Relaxed structures from a DFT study of these cases:
- bulk polar (Pca21) Hf0.5Zr0.5O2; ordered alloy, stress-free
- bulk fcc Pt; stress-free
- a shorted capacitor of polar (Pca21) Hf0.5Zr0.5O2 (001) between Pt(110) electrodes; 8 cation planes thick, ordered alloy, fcc Pt strained to fit the film, abrupt single-domain model

They can include metastable forms, forms that only their symmetry keeps from distorting, and reference structures, such as a clean host or a free molecule. Many lattices were held, and may come from another functional. Learned potentials proposed many of the starting structures, and made any amorphous part.

A periodic stack of film and electrode (24 Hf, 96 O, 56 Pt and 24 Zr atoms), relaxed in r2SCAN+rVV10 with its third lattice vector free:
200
Lattice="5.2453 0 0 0.0046 15.1053 0 -1.5834 6.9738 31.7111" pbc="T T T"
Hf 5.102 14.825 0.005
O 0.813 1.438 0.613
O 3.454 5.887 0.604
O 0.86 6.531 0.642
O 3.426 10.894 0.621
O 0.78 11.561 0.646
O 3.411 0.796 0.652
O 4.102 3.442 1.03
O 1.501 3.853 1.143
O 4.134 8.506 1.205
O 1.488 8.927 1.209
O 4.061 13.492 1.22
O 1.423 13.97 1.214
Hf 0.245 2.491 2.416
Zr 2.869 4.879 2.426
Hf 0.287 7.537 2.481
Zr 2.895 9.911 2.492
Hf 0.25 12.558 2.494
Zr 2.86 14.92 2.521
O 4.644 0.792 3.131
O 1.99 1.537 3.113
O 4.671 5.814 3.098
O 2.035 6.569 3.14
O 2.03 11.625 3.129
O 4.665 10.856 3.164
O 3.937 3.464 3.635
O 1.292 3.873 3.673
O 3.972 8.492 3.72
O 1.327 8.921 3.725
O 3.957 13.535 3.733
O 1.306 13.948 3.735
Zr 2.53 2.506 4.976
Hf -0.082 4.831 4.964
Zr 2.548 7.532 5.015
Hf -0.077 9.857 5.013
Zr 2.54 12.565 5.028
Hf -0.086 14.909 5.008
O 0.76 1.523 5.647
O 3.394 5.786 5.607
O 0.754 6.552 5.637
O 3.389 10.821 5.631
O 3.379 15.865 5.607
O 0.759 11.589 5.661
O 4.104 3.452 6.209
O 1.457 3.884 6.22
O 1.459 8.91 6.249
O 4.105 8.488 6.253
O 4.102 13.532 6.254
O 1.455 13.953 6.255
Hf 0.258 2.514 7.508
Zr 2.883 4.84 7.514
Hf 0.259 7.532 7.52
Zr 2.88 9.879 7.534
Hf 0.257 12.584 7.528
Zr 2.879 14.927 7.531
O 2.045 6.588 8.118
O 2.038 11.628 8.141
O 2.037 16.668 8.133
O 4.664 5.806 8.154
O 4.666 10.851 8.166
O 4.67 15.887 8.15
O 3.963 3.453 8.759
O 1.319 3.892 8.764
O 3.965 8.492 8.77
O 1.32 8.916 8.765
O 3.965 13.536 8.772
O 1.319 13.961 8.779
Hf -0.096 4.823 10.04
Zr 2.539 7.517 10.046
Hf -0.082 9.862 10.032
Zr 2.539 12.578 10.048
Hf -0.089 14.916 10.045
Zr 2.526 2.504 10.055
O 3.36 5.76 10.623
O 0.728 6.579 10.635
O 3.376 10.817 10.637
O 3.358 15.841 10.623
O 0.75 11.603 10.673
O 0.736 16.66 10.652
O 4.079 3.445 11.305
O 1.433 3.896 11.306
O 4.098 8.487 11.291
O 1.447 8.922 11.28
O 4.092 13.522 11.296
O 1.449 13.961 11.302
Hf 0.269 7.52 12.536
Zr 2.881 9.883 12.531
Hf 0.264 12.579 12.541
Zr 2.884 4.844 12.583
Zr 2.885 14.937 12.566
Hf 0.266 17.625 12.571
O 2.103 6.67 13.035
O -0.532 5.753 13.092
O -0.555 10.815 13.137
O 2.068 11.651 13.132
O -0.516 15.811 13.071
O 2.082 16.72 13.083
O 3.986 3.433 13.845
O 1.334 3.915 13.848
O 3.987 8.483 13.816
O 1.348 8.953 13.806
O 3.991 13.491 13.826
O 1.342 13.959 13.831
Zr 2.525 7.546 15.018
Hf -0.106 9.855 15.014
Hf -0.099 14.917 15.009
Hf -0.131 4.846 15.079
Zr 2.531 12.561 15.054
Zr 2.501 17.614 15.092
O 3.225 5.69 15.37
O 0.645 6.726 15.354
O 3.279 15.734 15.355
O 0.604 16.757 15.421
O 0.655 11.671 15.524
O 3.325 10.758 15.557
O 1.378 3.987 16.377
O 4.021 8.493 16.391
O 1.366 9.004 16.387
O 4.002 13.504 16.388
O 1.373 14.001 16.392
O 4.038 18.498 16.373
Hf 0.258 7.408 17.342
O -0.442 5.574 17.432
Hf 0.233 12.515 17.401
Zr 2.868 15.09 17.384
O 2.204 16.939 17.431
Zr 2.917 4.895 17.483
Hf 0.306 17.583 17.467
Zr 2.89 9.887 17.56
O 2.176 6.784 17.709
O 2.113 11.735 17.71
O -0.44 15.724 17.746
O -0.529 10.721 17.99
Pt 2.143 8.029 19.489
Pt -0.282 14.5 19.503
Pt -0.61 18.866 19.708
Pt -0.504 7.851 19.837
Pt 2.031 12.09 19.762
Pt 2.003 18.943 19.807
Pt -0.609 11.745 19.914
Pt 2.291 14.906 19.953
Pt 0.702 16.861 20.933
Pt 0.748 5.843 21.045
Pt 3.368 5.854 20.987
Pt 0.792 9.719 21.18
Pt 3.379 9.708 21.179
Pt 3.346 17.018 21.164
Pt 0.735 13.32 21.698
Pt 3.393 13.275 21.73
Pt 2.042 7.698 22.623
Pt -0.507 18.987 22.572
Pt 2.11 19.126 22.65
Pt -0.579 7.666 22.682
Pt 2.068 15.344 22.895
Pt -0.556 15.359 22.907
Pt -0.543 11.247 23.025
Pt 2.073 11.268 23.017
Pt 0.718 5.8 24.175
Pt 3.343 5.862 24.226
Pt 3.393 17.305 24.245
Pt 0.774 17.31 24.253
Pt 0.762 9.341 24.431
Pt 0.814 13.391 24.425
Pt 3.384 9.334 24.455
Pt 3.448 13.309 24.456
Pt -0.561 19.105 25.797
Pt 2.061 19.1 25.805
Pt -0.513 15.459 25.853
Pt 2.112 15.46 25.855
Pt -0.639 7.501 25.968
Pt 1.993 7.606 26.004
Pt -0.418 11.172 25.968
Pt 2.22 11.211 25.961
Pt 3.494 13.233 27.101
Pt 0.866 13.256 27.099
Pt 3.323 20.795 27.425
Pt 0.786 17.296 27.497
Pt 3.399 17.276 27.479
Pt 0.717 20.802 27.451
Pt 1.076 9.599 27.634
O -0.707 8.654 27.86
Pt -0.493 15.14 28.549
Pt 2.129 15.027 28.649
Pt -0.208 11.756 28.938
Pt -0.571 18.953 29.093
Pt 2.063 19.043 29.078
Pt -0.686 7.221 29.193
Pt 1.871 7.452 29.162
Pt 2.345 12.355 29.335
Pt 2.898 9.815 29.461
O -0.585 20.629 30.408
O 2.056 20.783 30.386
O -0.644 10.42 30.454
O -0.459 15.655 30.486
O 2.168 15.892 30.462
Zr 0.932 9.406 31.61
Zr 1.007 14.641 31.615
Hf 3.607 11.88 31.699
Hf 3.589 16.793 31.675
Zr 0.912 19.567 31.701
